Relaxed structures: P63/mmc InGaO3(11-20) on P4/nmm AgLaOS(001)

1 cell of InGaO3(11-20) on 4 of AgLaOS(001), with [1-100] along [110]; the film is strained by −0.4% and −4.7% in the plane and +2.9% along its normal. The learned potential PET-MAD placed the film on the substrate, for up to three pairs of terminations. DFT then relaxed up to 6 Å on each side of the interface, with the rest of the substrate held and the rest of the film rigid, and the same atoms of each slab alone.

The interface (16 Ag, 22 Ga, 22 In, 16 La, 82 O and 16 S atoms), relaxed in r2SCAN+rVV10:
174
Lattice="4.0521 4.0521 0 -8.1043 8.1043 0 0 0 50.4" pbc="T T F"
Ag 0.002 4.048 7.235
Ag -4.05 8.1 7.235
Ag 0.002 8.1 7.235
Ag -4.05 12.152 7.235
S -0.01 2.021 8.439
S -4.062 6.073 8.439
S -0.01 6.073 8.439
S -4.062 10.125 8.439
La -2.028 4.052 10.088
La 2.024 4.052 10.088
La -6.08 8.104 10.088
La -2.028 8.104 10.088
O 2.026 2.026 11.304
O -0.001 4.051 11.278
O 4.051 4.051 11.278
O -2.027 6.078 11.304
O 2.025 6.078 11.304
O -4.053 8.103 11.278
O -0.001 8.103 11.278
O -2.027 10.13 11.304
La 0 2.026 12.534
La -4.052 6.078 12.534
La 0 6.078 12.534
La -4.052 10.13 12.534
S -2.026 4.052 14.069
S 2.026 4.052 14.069
S -6.078 8.104 14.069
S -2.026 8.104 14.069
Ag 0 0 15.807
Ag -2.026 2.026 15.807
Ag 2.026 2.026 15.807
Ag -4.052 4.052 15.807
Ag 0 4.052 15.807
Ag -6.078 6.078 15.807
Ag -2.026 6.078 15.807
Ag -4.052 8.104 15.807
S 0 2.026 17.545
S -4.052 6.078 17.545
S 0 6.078 17.545
S -4.052 10.13 17.545
La -2.026 4.052 19.081
La 2.026 4.052 19.081
La -6.078 8.104 19.081
La -2.026 8.104 19.081
O -2.014 2.038 20.299
O -0.011 4.049 20.3
O -4.054 4.066 20.347
O -2.038 6.081 20.318
O -8.086 8.109 20.287
O -4.04 8.098 20.323
O -6.082 10.114 20.297
O -6.07 6.077 20.358
La -0.004 6.076 21.509
La -4.09 10.155 21.505
La -0.004 2.033 21.572
La -4.04 6.103 21.569
S 2.213 4.077 22.997
S -5.825 8.023 23.325
S -1.757 3.891 23.376
S -2.027 7.681 23.421
Ag 0.596 5.321 24.344
Ag -2.713 9.916 24.255
Ag -3.947 4.314 24.427
Ag 2.059 2.145 24.455
O -0.975 5.878 25.938
O 0.415 2.201 26.043
In -1.325 3.733 25.991
O -3.896 6.023 25.982
Ga -2.354 7.147 25.963
In -5.433 7.776 26.007
O -3.567 11.475 25.958
O -3.492 8.653 26.062
Ga 3.355 4.73 26.239
O 1.881 5.82 26.153
O -2.853 4.006 27.576
O -5.693 9.275 27.614
Ga -4.315 5.23 27.692
In 0.335 6.089 27.689
O -1.491 7.795 27.686
In -3.701 10.1 27.681
Ga 1.185 2.637 27.75
O 2.665 3.836 27.802
O -0.132 3.998 27.801
O -5.677 6.551 27.775
O 0.518 1.928 29.417
In -1.582 3.954 29.403
O -3.615 5.889 29.392
O 1.816 5.957 29.373
Ga -2.273 7.294 29.409
In -5.621 7.98 29.408
O -3.575 8.655 29.366
Ga 3.184 4.646 29.466
O -0.916 5.986 29.472
O -3.597 11.382 29.477
Ga 1.152 2.59 31.117
O -2.92 3.941 31.118
O -0.202 3.916 31.119
O 2.517 3.954 31.116
Ga -4.272 5.268 31.12
In 0.466 5.955 31.118
O -5.587 6.635 31.119
O -1.585 7.956 31.12
O -5.633 9.331 31.119
In -3.584 10.009 31.119
O 0.491 1.928 32.825
In -1.56 3.929 32.827
Ga 3.178 4.616 32.826
O -3.611 5.93 32.829
O 1.824 5.942 32.828
O -0.894 5.967 32.827
Ga -2.246 7.294 32.829
In -5.61 7.983 32.828
O -3.561 8.661 32.828
O -3.607 11.357 32.828
Ga 1.152 2.59 34.535
O -2.92 3.941 34.536
O -0.202 3.916 34.537
O 2.517 3.954 34.535
Ga -4.272 5.268 34.538
In 0.466 5.955 34.536
O -5.587 6.635 34.537
O -1.585 7.956 34.538
O -5.633 9.331 34.537
In -3.584 10.009 34.537
O 0.491 1.928 36.244
In -1.56 3.929 36.245
Ga 3.178 4.616 36.244
O -3.611 5.93 36.247
O 1.824 5.942 36.246
O -0.894 5.967 36.245
Ga -2.246 7.294 36.247
In -5.61 7.983 36.246
O -3.561 8.661 36.246
O -3.607 11.357 36.246
Ga 1.152 2.59 37.953
O -2.92 3.941 37.954
O -0.202 3.916 37.955
O 2.517 3.954 37.953
Ga -4.272 5.268 37.956
In 0.466 5.955 37.955
O -5.587 6.635 37.955
O -1.585 7.956 37.956
O -5.633 9.331 37.955
In -3.584 10.009 37.955
In -1.588 3.976 39.644
Ga 3.197 4.654 39.621
O -0.892 5.998 39.615
Ga -2.284 7.277 39.625
In -5.658 8.009 39.647
O -3.629 11.365 39.613
O 0.567 1.918 39.674
O -3.596 5.851 39.677
O 1.839 5.963 39.719
O -3.593 8.636 39.719
O -0.088 4.035 41.195
O -5.718 6.507 41.198
Ga 1.232 2.665 41.35
O 2.709 3.888 41.356
Ga -4.347 5.188 41.353
O -1.521 7.764 41.361
O -2.873 3.962 41.456
In 0.378 6.059 41.484
O -5.647 9.294 41.455
In -3.691 10.096 41.484
Ga -0.631 0.768 42.871
Ga -2.451 7.051 42.876
O 0.422 2.307 43.019
In -1.298 3.732 42.959
O -3.989 5.997 43.023
In -5.415 7.72 42.961
O -1.103 5.807 43.188
O 1.885 5.864 43.153
O -7.491 7.524 43.188
O -3.497 8.586 43.152

The strained slab of P63/mmc InGaO3(11-20) alone (22 Ga, 22 In and 66 O atoms), relaxed in r2SCAN+rVV10:
110
Lattice="4.0521 4.0521 0 -8.1043 8.1043 0 0 0 30.72" pbc="T T F"
O -2.002 2.065 6.71
O -3.716 8.455 6.71
O -0.937 6.062 6.754
O -3.661 11.442 6.754
O 0.878 1.871 6.879
In -1.807 4.14 6.946
O -3.523 5.575 6.88
In -5.792 8.26 6.945
Ga -0.655 0.819 7.021
Ga -2.471 7.108 7.022
O -0.234 3.904 8.438
In 0.568 5.865 8.417
O -5.555 6.687 8.438
In -3.465 9.937 8.417
Ga 1.241 2.683 8.542
O 2.466 4.156 8.534
Ga -4.335 5.211 8.543
O -1.757 8.039 8.535
O -3.015 3.843 8.702
O -5.495 9.468 8.701
O 0.489 2.023 10.22
O -3.673 5.959 10.222
O -0.894 5.966 10.176
O -3.567 11.396 10.177
In -1.516 3.896 10.254
Ga 3.23 4.647 10.269
O 1.838 5.922 10.28
Ga -2.248 7.274 10.27
In -5.548 7.967 10.252
O -3.522 8.667 10.282
Ga 1.167 2.603 11.941
O -0.187 3.93 11.943
O -2.905 3.954 11.942
O 2.532 3.968 11.941
Ga -4.258 5.282 11.944
In 0.48 5.969 11.943
O -5.572 6.649 11.943
O -1.57 7.97 11.944
O -5.619 9.345 11.943
In -3.57 10.023 11.943
O 0.506 1.942 13.65
In -1.546 3.943 13.652
Ga 3.193 4.63 13.65
O -3.596 5.944 13.653
O -0.879 5.981 13.651
O 1.839 5.956 13.652
Ga -2.232 7.308 13.653
In -5.596 7.997 13.652
O -3.546 8.675 13.652
O -3.593 11.371 13.652
Ga 1.167 2.603 15.359
O -0.187 3.93 15.361
O -2.905 3.954 15.36
O 2.532 3.968 15.359
Ga -4.258 5.282 15.362
In 0.48 5.969 15.361
O -5.572 6.649 15.362
O -1.57 7.97 15.362
O -5.619 9.345 15.361
In -3.57 10.023 15.361
O 0.506 1.942 17.068
In -1.546 3.943 17.07
Ga 3.193 4.63 17.068
O -3.596 5.944 17.072
O -0.879 5.981 17.07
O 1.839 5.956 17.07
Ga -2.232 7.308 17.071
In -5.596 7.997 17.07
O -3.546 8.675 17.071
O -3.593 11.371 17.07
Ga 1.167 2.603 18.777
O -0.187 3.93 18.779
O -2.905 3.954 18.779
O 2.532 3.968 18.777
Ga -4.258 5.282 18.781
In 0.48 5.969 18.779
O -5.572 6.649 18.78
O -1.57 7.97 18.781
O -5.619 9.345 18.779
In -3.57 10.023 18.779
Ga 3.212 4.668 20.446
O -0.878 6.012 20.439
Ga -2.269 7.291 20.45
O -3.614 11.379 20.437
O 0.582 1.932 20.499
In -1.573 3.99 20.468
O -3.582 5.865 20.501
O 1.853 5.977 20.544
In -5.643 8.023 20.471
O -3.579 8.65 20.543
O -0.073 4.05 22.02
O -5.704 6.521 22.022
Ga 1.246 2.679 22.174
O 2.724 3.902 22.181
Ga -4.332 5.202 22.177
O -1.506 7.778 22.186
O -2.858 3.976 22.281
In 0.392 6.073 22.308
O -5.632 9.308 22.28
In -3.676 10.11 22.308
Ga -0.616 0.782 23.696
Ga -2.436 7.065 23.7
O 0.437 2.321 23.843
In -1.283 3.746 23.784
O -3.974 6.011 23.847
In -5.4 7.734 23.785
O -1.088 5.821 24.012
O 1.9 5.878 23.977
O -7.476 7.538 24.012
O -3.482 8.6 23.977
